Relaxed surfaces of CuPdS2 (P42/mmc)

Miller indices refer to the conventional cell with roughly a = 3.5 Å, c = 11.8 Å. A slab's termination, or an adsorbate's site, needn't be the most stable one. Unless it was free, the lattice is the bulk crystal's, which may come from another functional.

A (101) slab (16 Cu, 16 Pd and 32 S atoms), relaxed in r2SCAN:
64
Lattice="7.0252 0 0 0 12.2503 0 0 0 27.7404" pbc="T T F"
S 0.064 3.727 8.185
S 1.698 9.942 8.204
S 5.005 9.702 8.304
S 3.589 3.661 8.369
Pd 3.482 11.564 8.397
Cu 3.192 8.458 8.709
Pd 1.826 5.111 8.816
Pd 5.345 5.1 8.879
Cu 6.937 8.806 8.853
S 0.065 6.614 9.231
S 5.334 0.445 9.266
S 1.771 0.572 9.377
S 3.584 6.476 9.435
Cu 7.004 1.949 9.482
Cu 3.6 1.851 9.64
Pd 5.385 10.679 10.48
Pd 1.581 10.781 10.487
Cu 0.013 7.359 11.369
Cu 3.484 7.417 11.482
S 0.013 2.628 11.621
S 3.536 2.621 11.713
S 1.717 8.772 11.746
S 5.293 8.72 11.776
Pd 1.774 4.075 12.14
Pd 5.285 4.086 12.131
S 1.735 11.711 12.625
S 5.328 11.696 12.588
S 0.019 5.531 12.659
S 3.524 5.529 12.709
Cu 0.009 0.848 13.01
Cu 3.541 0.755 12.989
Pd 1.672 9.733 13.875
Pd 5.362 9.735 13.868
Cu 0.008 6.37 14.733
Cu 3.542 6.463 14.753
S 3.528 1.69 15.034
S 0.022 1.688 15.084
S 1.735 7.755 15.124
S 5.328 7.775 15.148
Pd 1.777 3.143 15.604
Pd 5.288 3.133 15.611
S 3.539 4.597 16.03
S 1.719 10.694 16.002
S 5.294 10.751 15.96
S 0.016 4.591 16.122
Cu 3.484 12.052 16.26
Cu 0.015 12.11 16.373
Pd 1.583 8.685 17.263
Pd 5.386 8.792 17.255
Cu 3.605 5.367 18.103
S 3.587 0.741 18.307
Cu 7.008 5.269 18.262
S 1.774 6.644 18.373
S 0.069 0.605 18.51
S 5.338 6.775 18.468
Pd 1.829 2.107 18.929
Pd 5.348 2.118 18.862
Cu 6.945 10.663 18.887
Cu 3.193 11.011 19.035
Pd 3.489 7.905 19.345
S 3.593 3.556 19.376
S 5.01 9.769 19.431
S 1.702 9.525 19.545
S 0.066 3.49 19.559
